Relaxed structures from a DFT study of B on Si's site at the coherent twin boundary on (111) in Si (Fd-3m)

They can include metastable forms, forms that only their symmetry keeps from distorting, and reference structures, such as a clean host or a free molecule. Many lattices were held, and may come from another functional. Learned potentials proposed many of the starting structures, and made any amorphous part.

A periodic cell with the fault and a point defect at one site (1 B and 287 Si atoms, charge -1), relaxed in r2SCAN:
288
Lattice="11.54 -6.6626 0 0 13.3252 0 0 0 37.7229" pbc="T T T"
Si 5.774 -3.333 0.008
Si 9.616 -3.331 0.002
Si 0 0 -0.002
Si 3.847 0.001 0.002
Si 7.693 0 0
Si 1.924 3.331 0.002
Si 5.766 3.329 0.007
Si 9.617 3.331 0.002
Si 0 6.667 0.008
Si 3.846 6.663 0
Si 7.693 6.663 0.002
Si 1.923 9.994 0.002
Si 5.779 -3.337 2.367
Si 9.618 -3.333 2.359
Si 0 0 2.354
Si 3.845 -0.001 2.359
Si 7.693 0 2.356
Si 1.922 3.33 2.359
Si 5.761 3.326 2.367
Si 9.617 3.333 2.359
Si 0 6.673 2.367
Si 3.846 6.662 2.356
Si 7.695 6.662 2.359
Si 1.923 9.996 2.359
Si 1.922 -1.11 3.144
Si 5.771 -1.112 3.143
Si 9.617 -1.109 3.143
Si 0 2.219 3.144
Si 7.692 2.221 3.143
Si 1.922 5.553 3.143
Si 5.769 5.551 3.143
Si 9.618 5.553 3.145
Si 3.848 8.883 3.143
Si 7.704 -4.448 3.164
Si 3.835 2.214 3.164
Si 0 8.897 3.164
Si 7.719 -4.457 5.528
Si 1.911 -1.104 5.499
Si 5.769 -1.114 5.499
Si 9.619 -1.11 5.499
Si 0 2.207 5.499
Si 3.82 2.205 5.528
Si 7.691 2.223 5.499
Si 5.77 5.549 5.499
Si 1.92 5.553 5.499
Si 9.628 5.559 5.499
Si 0 8.914 5.528
Si 3.849 8.885 5.499
Si 9.644 -5.568 6.342
Si 3.839 -2.217 6.278
Si 7.696 -2.225 6.279
Si 1.895 1.094 6.342
Si 5.765 1.11 6.279
Si 9.619 1.115 6.28
Si 0 4.433 6.278
Si 3.844 4.437 6.279
Si 7.701 4.446 6.278
Si 1.921 7.778 6.28
Si 5.775 7.773 6.28
Si 0 11.137 6.343
Si 3.843 -2.219 8.632
Si 7.721 -2.246 8.631
Si 5.734 1.098 8.631
Si 9.624 1.148 8.631
Si -0.001 4.438 8.632
Si 3.817 4.416 8.631
Si 7.696 4.443 8.632
Si 1.916 7.81 8.631
Si 5.805 7.76 8.631
Si 9.837 -5.68 8.71
Si 1.702 0.982 8.71
Si 0 11.361 8.71
Si 9.646 -3.4 9.394
Si 5.774 -3.334 9.4
B 0 0.001 9.401
Si 3.772 0.008 9.393
Si 7.693 0 9.4
Si 1.893 3.262 9.393
Si 5.765 3.329 9.4
Si 9.661 3.392 9.393
Si 0 6.667 9.4
Si 3.846 6.662 9.4
Si 7.767 6.671 9.394
Si 1.878 10.054 9.394
Si 0 0 11.505
Si 5.769 -3.331 11.774
Si 9.62 -3.342 11.767
Si 3.836 0.002 11.767
Si 7.693 0 11.772
Si 1.92 3.321 11.767
Si 5.771 3.332 11.774
Si 9.624 3.34 11.767
Si 0 6.661 11.774
Si 3.846 6.663 11.772
Si 7.704 6.665 11.767
Si 1.915 10.002 11.767
Si 9.664 -5.58 12.506
Si 1.875 1.083 12.505
Si -0.001 11.16 12.506
Si 3.842 -2.219 12.554
Si 7.698 -2.224 12.551
Si 5.764 1.107 12.551
Si 9.616 1.117 12.551
Si -0.001 4.437 12.554
Si 3.841 4.439 12.551
Si 7.697 4.444 12.554
Si 1.923 7.779 12.551
Si 5.775 7.77 12.552
Si 9.634 -5.562 14.869
Si 3.845 -2.22 14.906
Si 7.696 -2.222 14.904
Si 1.906 1.101 14.869
Si 5.768 1.109 14.904
Si 9.617 1.113 14.904
Si 0 4.44 14.906
Si 3.844 4.44 14.904
Si 7.695 4.443 14.906
Si 1.923 7.776 14.904
Si 5.772 7.772 14.904
Si 0 11.125 14.869
Si 7.708 -4.45 15.671
Si 1.919 -1.108 15.684
Si 5.77 -1.112 15.69
Si 9.618 -1.109 15.69
Si 0 2.216 15.684
Si 3.832 2.212 15.671
Si 7.691 2.221 15.69
Si 1.922 5.554 15.69
Si 5.769 5.551 15.69
Si 9.621 5.555 15.684
Si 0 8.901 15.671
Si 3.848 8.884 15.69
Si 7.7 -4.445 18.032
Si 1.922 -1.109 18.041
Si 5.771 -1.111 18.045
Si 9.617 -1.109 18.045
Si 0 2.219 18.041
Si 3.84 2.217 18.032
Si 7.693 2.221 18.045
Si 1.923 5.553 18.045
Si 5.769 5.552 18.045
Si 9.618 5.553 18.041
Si 0 8.891 18.032
Si 3.847 8.884 18.045
Si 5.775 -3.334 18.826
Si 9.618 -3.332 18.83
Si 0 0 18.833
Si 3.845 0 18.829
Si 7.693 0 18.833
Si 1.922 3.33 18.829
Si 5.765 3.328 18.826
Si 9.617 3.333 18.829
Si 0 6.669 18.826
Si 3.846 6.663 18.833
Si 7.694 6.662 18.829
Si 1.923 9.996 18.829
Si 5.773 -3.333 21.185
Si 9.617 -3.331 21.187
Si 0 0 21.189
Si 3.846 0 21.187
Si 7.693 0 21.19
Si 1.923 3.331 21.187
Si 5.767 3.33 21.185
Si 9.617 3.332 21.187
Si 0 6.666 21.185
Si 3.847 6.663 21.19
Si 7.694 6.663 21.187
Si 1.923 9.995 21.187
Si 9.616 -5.552 21.977
Si 3.848 -2.221 21.973
Si 7.694 -2.221 21.976
Si 1.923 1.111 21.977
Si 5.769 1.11 21.976
Si 9.617 1.111 21.976
Si 0 4.444 21.973
Si 3.846 4.441 21.976
Si 7.692 4.441 21.973
Si 1.923 7.774 21.976
Si 5.771 7.773 21.976
Si 0 11.105 21.977
Si 9.617 -5.552 24.334
Si 3.847 -2.221 24.332
Si 7.694 -2.221 24.334
Si 1.923 1.111 24.334
Si 5.77 1.111 24.334
Si 9.617 1.111 24.334
Si 0 4.443 24.332
Si 3.846 4.442 24.334
Si 7.693 4.442 24.332
Si 1.923 7.774 24.334
Si 5.77 7.773 24.334
Si 0 11.105 24.334
Si 7.693 -4.442 25.122
Si 1.924 -1.11 25.121
Si 5.77 -1.11 25.121
Si 9.617 -1.11 25.121
Si 0 2.222 25.121
Si 3.846 2.221 25.122
Si 7.693 2.221 25.121
Si 1.923 5.553 25.121
Si 5.77 5.552 25.121
Si 9.616 5.552 25.121
Si 0 8.884 25.122
Si 3.847 8.884 25.121
Si 7.694 -4.441 27.477
Si 1.924 -1.11 27.476
Si 5.77 -1.11 27.476
Si 9.617 -1.11 27.476
Si 0 2.222 27.476
Si 3.847 2.221 27.477
Si 7.694 2.221 27.477
Si 1.923 5.553 27.476
Si 5.77 5.553 27.476
Si 9.617 5.553 27.476
Si 0 8.884 27.477
Si 3.847 8.884 27.476
Si 5.77 -3.331 28.268
Si 9.617 -3.331 28.268
Si 0 0 28.268
Si 3.847 0 28.268
Si 7.693 0 28.268
Si 1.923 3.332 28.268
Si 5.77 3.332 28.268
Si 9.616 3.332 28.268
Si 0 6.663 28.268
Si 3.847 6.663 28.268
Si 7.693 6.663 28.268
Si 1.924 9.994 28.268
Si 5.77 -3.331 30.644
Si 9.617 -3.331 30.644
Si 0 0 30.646
Si 3.847 0 30.644
Si 7.693 0 30.645
Si 1.923 3.332 30.644
Si 5.77 3.332 30.644
Si 9.617 3.332 30.644
Si 0 6.663 30.644
Si 3.847 6.663 30.644
Si 7.693 6.663 30.644
Si 1.923 9.994 30.644
Si 7.693 -4.441 31.435
Si 1.924 -1.11 31.437
Si 5.77 -1.11 31.436
Si 9.617 -1.11 31.436
Si 0 2.222 31.437
Si 3.847 2.221 31.435
Si 7.694 2.222 31.436
Si 1.923 5.553 31.436
Si 5.77 5.553 31.436
Si 9.616 5.552 31.437
Si 0 8.884 31.435
Si 3.847 8.884 31.436
Si 7.693 -4.442 33.79
Si 1.924 -1.111 33.793
Si 5.77 -1.11 33.792
Si 9.617 -1.11 33.792
Si 0 2.222 33.793
Si 3.847 2.221 33.79
Si 7.693 2.221 33.792
Si 1.923 5.552 33.791
Si 5.77 5.552 33.792
Si 9.616 5.552 33.793
Si 0 8.884 33.79
Si 3.846 8.884 33.792
Si 9.616 -5.552 34.579
Si 3.848 -2.221 34.582
Si 7.693 -2.221 34.579
Si 1.924 1.111 34.578
Si 5.77 1.111 34.579
Si 9.617 1.111 34.579
Si 0 4.443 34.582
Si 3.847 4.442 34.579
Si 7.692 4.441 34.582
Si 1.923 7.773 34.579
Si 5.77 7.774 34.579
Si 0 11.104 34.579
Si 9.616 -5.552 36.935
Si 3.849 -2.222 36.941
Si 7.693 -2.221 36.936
Si 1.923 1.111 36.935
Si 5.769 1.11 36.936
Si 9.617 1.111 36.936
Si 0 4.444 36.941
Si 3.846 4.441 36.936
Si 7.691 4.44 36.941
Si 1.923 7.774 36.936
Si 5.77 7.773 36.936
Si 0 11.104 36.935

A periodic cell with the fault and a point defect at one site (1 B and 287 Si atoms, charge -1), relaxed in r2SCAN:
288
Lattice="11.54 -6.6626 0 0 13.3252 0 0 0 37.7229" pbc="T T T"
Si 5.77 -3.331 0.001
Si 9.623 -3.335 0.015
Si 0.002 0.001 0.004
Si 3.845 0.001 0.004
Si 7.693 0 0.001
Si 1.923 3.329 0.004
Si 5.764 3.328 0.015
Si 9.616 3.331 0.001
Si 0 6.663 0.001
Si 3.847 6.663 0.001
Si 7.693 6.662 0.001
Si 1.923 10.001 0.015
Si 5.771 -3.33 2.357
Si 9.631 -3.34 2.377
Si 0.005 0.003 2.361
Si 3.841 0.003 2.361
Si 7.693 -0.001 2.357
Si 1.923 3.325 2.361
Si 5.755 3.323 2.377
Si 9.616 3.332 2.357
Si 0.001 6.663 2.357
Si 3.845 6.663 2.357
Si 7.693 6.661 2.357
Si 1.923 10.011 2.377
Si 7.695 -4.442 3.143
Si 5.767 -1.109 3.141
Si 9.618 -1.111 3.143
Si 7.692 2.22 3.143
Si 1.923 5.549 3.141
Si 5.769 5.551 3.143
Si 9.62 5.554 3.141
Si 0 8.885 3.143
Si 3.847 8.885 3.143
Si 1.923 -1.09 3.179
Si 0.017 2.211 3.179
Si 3.829 2.211 3.179
Si 7.696 -4.443 5.497
Si 1.923 -1.054 5.545
Si 5.761 -1.105 5.496
Si 9.619 -1.113 5.497
Si 0.049 2.192 5.545
Si 3.797 2.192 5.545
Si 7.69 2.219 5.497
Si 1.923 5.541 5.496
Si 5.767 5.55 5.497
Si 9.625 5.557 5.496
Si 0 8.887 5.497
Si 3.846 8.887 5.497
Si 9.627 -5.544 6.278
Si 7.687 -2.218 6.269
Si 11.538 -2.234 6.278
Si 5.76 1.118 6.278
Si 9.617 1.11 6.275
Si 3.848 4.429 6.278
Si 7.699 4.445 6.269
Si 1.923 7.766 6.269
Si 5.77 7.773 6.275
Si 0.012 11.109 6.278
Si 3.834 11.109 6.278
Si 1.923 1.11 6.542
Si 9.69 -5.564 8.628
Si 3.819 -2.152 8.628
Si 7.689 -2.219 8.621
B 1.923 1.11 8.62
Si 5.696 1.099 8.629
Si 9.616 1.111 8.628
Si 0.046 4.383 8.629
Si 3.799 4.383 8.629
Si 7.696 4.443 8.621
Si 1.922 7.769 8.621
Si 5.769 7.772 8.628
Si 0.027 11.174 8.629
Si 0.22 0.127 9.311
Si 3.626 0.127 9.311
Si 1.923 3.076 9.311
Si 5.743 -3.306 9.395
Si 9.62 -3.334 9.386
Si 7.657 0.009 9.395
Si 5.765 3.329 9.386
Si 9.643 3.358 9.395
Si 0.009 6.627 9.395
Si 3.836 6.626 9.395
Si 7.729 6.672 9.395
Si 1.923 9.999 9.386
Si 0.031 0.018 11.704
Si 3.816 0.018 11.705
Si 1.923 3.296 11.705
Si 5.763 -3.326 11.768
Si 9.616 -3.331 11.76
Si 7.685 0.002 11.768
Si 5.77 3.331 11.761
Si 9.623 3.337 11.768
Si 0.001 6.654 11.768
Si 3.844 6.654 11.768
Si 7.701 6.665 11.767
Si 1.923 9.994 11.76
Si 9.639 -5.558 12.532
Si 3.84 -2.199 12.532
Si 5.747 1.105 12.532
Si 9.616 1.111 12.547
Si 0.015 4.425 12.532
Si 3.83 4.425 12.532
Si 5.769 7.773 12.547
Si 0.006 11.127 12.532
Si 7.692 -2.221 12.55
Si 1.923 1.11 12.574
Si 7.693 4.442 12.55
Si 1.922 7.773 12.55
Si 9.625 -5.554 14.891
Si 3.844 -2.213 14.891
Si 7.693 -2.221 14.903
Si 1.923 1.111 14.918
Si 5.762 1.108 14.891
Si 9.616 1.111 14.901
Si 0.006 4.436 14.891
Si 3.84 4.436 14.891
Si 7.693 4.442 14.903
Si 1.923 7.773 14.903
Si 5.77 7.773 14.901
Si 0.002 11.113 14.891
Si 7.698 -4.445 15.681
Si 1.923 -1.11 15.694
Si 5.768 -1.109 15.686
Si 9.622 -1.113 15.682
Si 0 2.221 15.694
Si 3.846 2.221 15.694
Si 7.688 2.218 15.682
Si 5.764 5.549 15.682
Si 1.923 5.55 15.686
Si 9.618 5.553 15.686
Si -0.001 8.89 15.681
Si 3.846 8.89 15.681
Si 7.695 -4.443 18.04
Si 11.538 -4.44 18.049
Si 5.769 -1.11 18.043
Si 9.619 -1.111 18.04
Si 3.848 2.222 18.049
Si 7.691 2.22 18.04
Si 1.923 5.552 18.043
Si 5.768 5.551 18.04
Si 9.617 5.553 18.043
Si 0 8.886 18.04
Si 3.847 8.886 18.04
Si 1.923 12.213 18.049
Si 5.771 -3.332 18.829
Si 9.615 -3.331 18.834
Si 0 0 18.834
Si 3.847 0 18.834
Si 7.694 -0.001 18.829
Si 1.923 3.332 18.834
Si 5.771 3.332 18.834
Si 9.615 3.331 18.829
Si 0 6.664 18.829
Si 3.846 6.664 18.829
Si 7.692 6.662 18.829
Si 1.923 9.993 18.834
Si 5.771 -3.331 21.187
Si 9.616 -3.33 21.191
Si 0 0 21.191
Si 3.847 0 21.191
Si 7.694 0 21.188
Si 1.923 3.332 21.191
Si 5.771 3.332 21.191
Si 9.616 3.331 21.187
Si 0 6.664 21.188
Si 3.847 6.664 21.187
Si 7.693 6.663 21.187
Si 1.923 9.993 21.191
Si 9.616 -5.552 21.978
Si 3.847 -2.221 21.978
Si 7.692 -2.22 21.979
Si 1.923 1.111 21.979
Si 5.771 1.111 21.978
Si 9.617 1.111 21.977
Si 0 4.443 21.978
Si 3.847 4.443 21.978
Si 7.694 4.442 21.978
Si 1.923 7.773 21.978
Si 5.77 7.773 21.977
Si -0.001 11.104 21.978
Si 9.616 -5.552 24.335
Si 3.847 -2.221 24.335
Si 7.693 -2.22 24.336
Si 1.924 1.111 24.336
Si 5.771 1.111 24.335
Si 9.617 1.111 24.335
Si 0 4.443 24.335
Si 3.847 4.443 24.335
Si 7.694 4.442 24.336
Si 1.924 7.773 24.336
Si 5.77 7.773 24.335
Si 0 11.104 24.335
Si 7.693 -4.441 25.123
Si 1.923 -1.11 25.123
Si 5.77 -1.11 25.124
Si 9.616 -1.11 25.123
Si 0 2.221 25.123
Si 3.847 2.221 25.123
Si 7.694 2.221 25.123
Si 1.923 5.552 25.124
Si 5.77 5.553 25.123
Si 9.617 5.553 25.124
Si 0 8.883 25.123
Si 3.847 8.883 25.123
Si 7.694 -4.441 27.479
Si 1.924 -1.11 27.479
Si 5.771 -1.11 27.479
Si 9.617 -1.11 27.479
Si 0.001 2.221 27.479
Si 3.847 2.221 27.479
Si 7.694 2.221 27.479
Si 1.924 5.553 27.479
Si 5.771 5.553 27.479
Si 9.617 5.553 27.479
Si 0 8.884 27.479
Si 3.847 8.884 27.479
Si 5.77 -3.331 28.271
Si 9.617 -3.331 28.27
Si 0 0 28.271
Si 3.847 0 28.271
Si 7.694 0 28.271
Si 1.924 3.332 28.271
Si 5.77 3.332 28.27
Si 9.617 3.332 28.271
Si 0 6.663 28.271
Si 3.847 6.663 28.271
Si 7.694 6.663 28.271
Si 1.924 9.994 28.27
Si 5.77 -3.331 30.647
Si 9.617 -3.331 30.646
Si 0 0 30.647
Si 3.848 0 30.647
Si 7.694 0 30.647
Si 1.924 3.332 30.647
Si 5.77 3.332 30.646
Si 9.617 3.332 30.647
Si 0 6.663 30.647
Si 3.847 6.663 30.647
Si 7.694 6.663 30.647
Si 1.924 9.994 30.646
Si 7.694 -4.441 31.438
Si 1.924 -1.11 31.437
Si 5.771 -1.11 31.44
Si 9.617 -1.11 31.438
Si 0 2.221 31.437
Si 3.847 2.221 31.437
Si 7.694 2.221 31.438
Si 1.924 5.553 31.44
Si 5.77 5.552 31.438
Si 9.617 5.552 31.44
Si 0.001 8.884 31.438
Si 3.847 8.884 31.438
Si 7.694 -4.442 33.793
Si 1.923 -1.11 33.792
Si 5.771 -1.111 33.797
Si 9.617 -1.111 33.793
Si 0 2.221 33.792
Si 3.847 2.221 33.792
Si 7.693 2.221 33.793
Si 1.923 5.554 33.797
Si 5.77 5.552 33.793
Si 9.615 5.551 33.797
Si 0 8.884 33.793
Si 3.847 8.884 33.793
Si 9.617 -5.552 34.582
Si 3.846 -2.22 34.582
Si 7.696 -2.222 34.584
Si 1.924 1.111 34.579
Si 5.77 1.111 34.582
Si 9.617 1.111 34.58
Si 0 4.441 34.582
Si 3.847 4.441 34.582
Si 7.691 4.44 34.585
Si 1.924 7.776 34.584
Si 5.77 7.773 34.58
Si 0.001 11.105 34.582
Si 9.618 -5.552 36.939
Si 3.846 -2.22 36.939
Si 7.698 -2.224 36.943
Si 1.923 1.11 36.935
Si 5.768 1.11 36.939
Si 9.617 1.11 36.936
Si 0.001 4.44 36.939
Si 3.846 4.44 36.939
Si 7.688 4.439 36.943
Si 1.923 7.779 36.943
Si 5.77 7.773 36.936
Si 0.001 11.106 36.939

A periodic cell with the fault and a point defect at one site (1 B and 287 Si atoms, charge -1), relaxed in r2SCAN:
288
Lattice="11.54 -6.6626 0 0 13.3252 0 0 0 37.7229" pbc="T T T"
Si 5.771 -3.331 0.003
Si 9.628 -3.338 0.024
Si 0.002 0.001 0.005
Si 3.845 0.001 0.005
Si 7.694 -0.001 0.003
Si 1.924 3.33 0.005
Si 5.759 3.325 0.024
Si 9.616 3.331 0.003
Si 0.001 6.664 0.003
Si 3.846 6.664 0.003
Si 7.693 6.661 0.003
Si 1.924 10.007 0.024
Si 5.772 -3.329 2.359
Si 9.643 -3.347 2.388
Si 0.011 0.006 2.36
Si 3.835 0.007 2.36
Si 7.692 -0.003 2.359
Si 1.923 3.318 2.36
Si 5.744 3.316 2.388
Si 9.615 3.333 2.359
Si 0.003 6.663 2.359
Si 3.844 6.663 2.359
Si 7.694 6.66 2.359
Si 1.923 10.024 2.388
Si 7.698 -4.442 3.14
Si 5.762 -1.106 3.139
Si 9.619 -1.115 3.14
Si 7.689 2.22 3.14
Si 1.923 5.543 3.139
Si 5.768 5.548 3.14
Si 9.624 5.556 3.139
Si 0.002 8.887 3.14
Si 3.844 8.887 3.14
Si 1.923 -1.078 3.204
Si 0.028 2.205 3.204
Si 3.819 2.205 3.204
Si 7.727 -4.454 5.493
Si 5.764 -1.108 5.495
Si 9.643 -1.135 5.493
Si 7.659 2.209 5.493
Si 1.923 5.545 5.496
Si 5.743 5.528 5.493
Si 9.622 5.555 5.495
Si 0.007 8.918 5.493
Si 3.839 8.918 5.493
Si 1.923 -0.857 5.575
Si 0.219 2.093 5.575
Si 3.627 2.094 5.575
Si 9.69 -5.542 6.253
Si 3.8 -2.163 6.253
Si 7.695 -2.223 6.258
B 1.924 1.111 6.265
Si 5.697 1.121 6.253
Si 9.617 1.11 6.26
Si 0.027 4.372 6.253
Si 3.82 4.373 6.253
Si 7.691 4.44 6.258
Si 1.923 7.775 6.258
Si 5.77 7.773 6.26
Si 0.046 11.162 6.253
Si 1.923 1.11 8.348
Si 3.849 -2.209 8.604
Si 7.698 -2.225 8.611
Si 5.76 1.101 8.604
Si 9.616 1.11 8.613
Si 0.012 4.437 8.604
Si 3.834 4.437 8.604
Si 7.688 4.438 8.611
Si 11.537 4.454 8.604
Si 1.923 7.779 8.611
Si 5.769 7.772 8.612
Si 9.625 7.764 8.604
Si 0.047 0.027 9.343
Si 3.799 0.027 9.343
Si 1.923 3.276 9.343
Si 5.768 -3.328 9.39
Si 9.625 -3.337 9.387
Si 7.689 -0.001 9.391
Si 5.762 3.326 9.387
Si 9.618 3.334 9.391
Si 0.002 6.659 9.39
Si 3.844 6.659 9.39
Si 7.697 6.662 9.39
Si 1.923 10.003 9.387
Si 0.016 0.009 11.728
Si 3.83 0.009 11.728
Si 1.923 3.312 11.728
Si 5.768 -3.33 11.764
Si 9.617 -3.332 11.761
Si 7.69 0 11.764
Si 5.769 3.331 11.761
Si 9.618 3.333 11.764
Si 0 6.659 11.764
Si 3.846 6.659 11.764
Si 7.695 6.663 11.764
Si 1.923 9.994 11.761
Si 9.627 -5.556 12.54
Si 3.843 -2.21 12.54
Si 5.758 1.106 12.54
Si 0.008 4.433 12.54
Si 3.837 4.433 12.54
Si 0.002 11.115 12.54
Si 7.693 -2.222 12.552
Si 1.923 1.109 12.554
Si 9.616 1.11 12.552
Si 7.692 4.441 12.552
Si 1.923 7.773 12.552
Si 5.769 7.772 12.552
Si 9.621 -5.555 14.897
Si 3.846 -2.216 14.897
Si 7.694 -2.222 14.905
Si 1.923 1.11 14.906
Si 5.765 1.108 14.897
Si 9.616 1.11 14.905
Si 0.004 4.438 14.897
Si 3.842 4.438 14.897
Si 7.693 4.441 14.905
Si 1.923 7.773 14.905
Si 5.77 7.773 14.905
Si 0 11.109 14.897
Si 7.696 -4.444 15.688
Si 1.923 -1.11 15.691
Si 5.769 -1.111 15.69
Si 9.62 -1.113 15.688
Si 0 2.22 15.691
Si 3.846 2.22 15.691
Si 7.69 2.218 15.688
Si 5.766 5.55 15.688
Si 1.923 5.551 15.69
Si 9.617 5.552 15.69
Si 0 8.887 15.688
Si 3.846 8.887 15.688
Si 7.695 -4.443 18.046
Si 1.923 -1.111 18.048
Si 5.77 -1.111 18.047
Si 9.618 -1.112 18.046
Si 0 2.221 18.048
Si 3.847 2.221 18.048
Si 7.692 2.22 18.046
Si 1.923 5.552 18.047
Si 5.768 5.551 18.046
Si 9.617 5.552 18.047
Si 0 8.885 18.046
Si 3.847 8.885 18.046
Si 5.771 -3.332 18.834
Si 9.617 -3.332 18.836
Si 0 0 18.836
Si 3.846 0 18.836
Si 7.694 -0.001 18.834
Si 1.923 3.331 18.836
Si 5.77 3.331 18.836
Si 9.615 3.331 18.834
Si 0 6.663 18.834
Si 3.846 6.663 18.834
Si 7.692 6.661 18.834
Si 1.923 9.994 18.836
Si 5.77 -3.332 21.192
Si 9.616 -3.331 21.193
Si 0 0 21.194
Si 3.847 0 21.193
Si 7.694 -0.001 21.192
Si 1.923 3.331 21.193
Si 5.77 3.331 21.194
Si 9.616 3.331 21.192
Si 0 6.663 21.192
Si 3.847 6.663 21.192
Si 7.693 6.662 21.192
Si 1.923 9.994 21.193
Si 9.616 -5.553 21.982
Si 3.847 -2.221 21.982
Si 7.693 -2.221 21.982
Si 1.923 1.11 21.982
Si 5.77 1.11 21.981
Si 9.616 1.11 21.981
Si 0 4.442 21.981
Si 3.846 4.442 21.982
Si 7.693 4.441 21.982
Si 1.923 7.773 21.982
Si 5.77 7.773 21.981
Si -0.001 11.104 21.982
Si 9.617 -5.552 24.339
Si 3.847 -2.221 24.339
Si 7.693 -2.221 24.339
Si 1.923 1.11 24.339
Si 5.77 1.11 24.339
Si 9.617 1.11 24.339
Si 0 4.442 24.339
Si 3.847 4.442 24.339
Si 7.694 4.442 24.339
Si 1.923 7.773 24.339
Si 5.77 7.773 24.339
Si 0 11.104 24.339
Si 7.693 -4.442 25.127
Si 1.923 -1.111 25.127
Si 5.77 -1.111 25.127
Si 9.617 -1.11 25.127
Si 0 2.221 25.127
Si 3.847 2.221 25.127
Si 7.693 2.221 25.127
Si 1.923 5.552 25.127
Si 5.77 5.552 25.127
Si 9.617 5.552 25.127
Si 0 8.883 25.127
Si 3.847 8.883 25.127
Si 7.693 -4.442 27.482
Si 1.924 -1.11 27.483
Si 5.77 -1.11 27.482
Si 9.617 -1.11 27.482
Si 0 2.221 27.483
Si 3.847 2.221 27.483
Si 7.694 2.221 27.482
Si 1.924 5.552 27.482
Si 5.77 5.553 27.482
Si 9.617 5.552 27.483
Si 0 8.884 27.482
Si 3.847 8.883 27.482
Si 5.77 -3.331 28.274
Si 9.617 -3.331 28.273
Si 0 0 28.275
Si 3.847 0 28.275
Si 7.693 0 28.274
Si 1.924 3.332 28.275
Si 5.77 3.331 28.273
Si 9.617 3.331 28.274
Si 0 6.663 28.274
Si 3.847 6.663 28.274
Si 7.694 6.663 28.274
Si 1.924 9.994 28.273
Si 9.617 -3.331 30.649
Si 5.77 3.331 30.649
Si 1.924 9.994 30.649
Si 5.77 -3.331 30.65
Si -0.001 0 30.651
Si 3.848 0 30.651
Si 7.693 0 30.65
Si 1.924 3.332 30.651
Si 9.617 3.332 30.65
Si 0 6.663 30.65
Si 3.847 6.663 30.65
Si 7.694 6.663 30.65
Si 7.694 -4.441 31.441
Si 1.924 -1.111 31.441
Si 5.772 -1.111 31.445
Si 9.617 -1.11 31.441
Si 0 2.221 31.441
Si 3.848 2.221 31.441
Si 7.694 2.221 31.441
Si 1.924 5.554 31.445
Si 5.771 5.552 31.441
Si 9.616 5.552 31.445
Si 0.001 8.884 31.441
Si 3.847 8.884 31.441
Si 7.694 -4.442 33.796
Si 1.923 -1.111 33.795
Si 5.772 -1.112 33.802
Si 9.617 -1.111 33.796
Si 0 2.221 33.795
Si 3.847 2.221 33.795
Si 7.693 2.221 33.796
Si 1.923 5.555 33.802
Si 5.77 5.552 33.796
Si 9.615 5.551 33.802
Si 0 8.884 33.796
Si 3.847 8.884 33.796
Si 9.617 -5.552 34.585
Si 3.846 -2.221 34.585
Si 7.698 -2.223 34.59
Si 1.924 1.11 34.581
Si 5.77 1.111 34.585
Si 9.617 1.11 34.583
Si 0 4.442 34.585
Si 3.847 4.442 34.585
Si 7.69 4.439 34.59
Si 1.924 7.778 34.59
Si 5.77 7.773 34.583
Si 0.001 11.104 34.585
Si 9.619 -5.553 36.942
Si 3.846 -2.219 36.942
Si 1.923 1.11 36.937
Si 5.768 1.11 36.942
Si 9.617 1.11 36.939
Si 0.002 4.44 36.942
Si 3.845 4.44 36.942
Si 7.684 4.436 36.95
Si 1.923 7.783 36.95
Si 5.77 7.773 36.939
Si 0 11.106 36.942
Si 7.702 -2.226 36.95
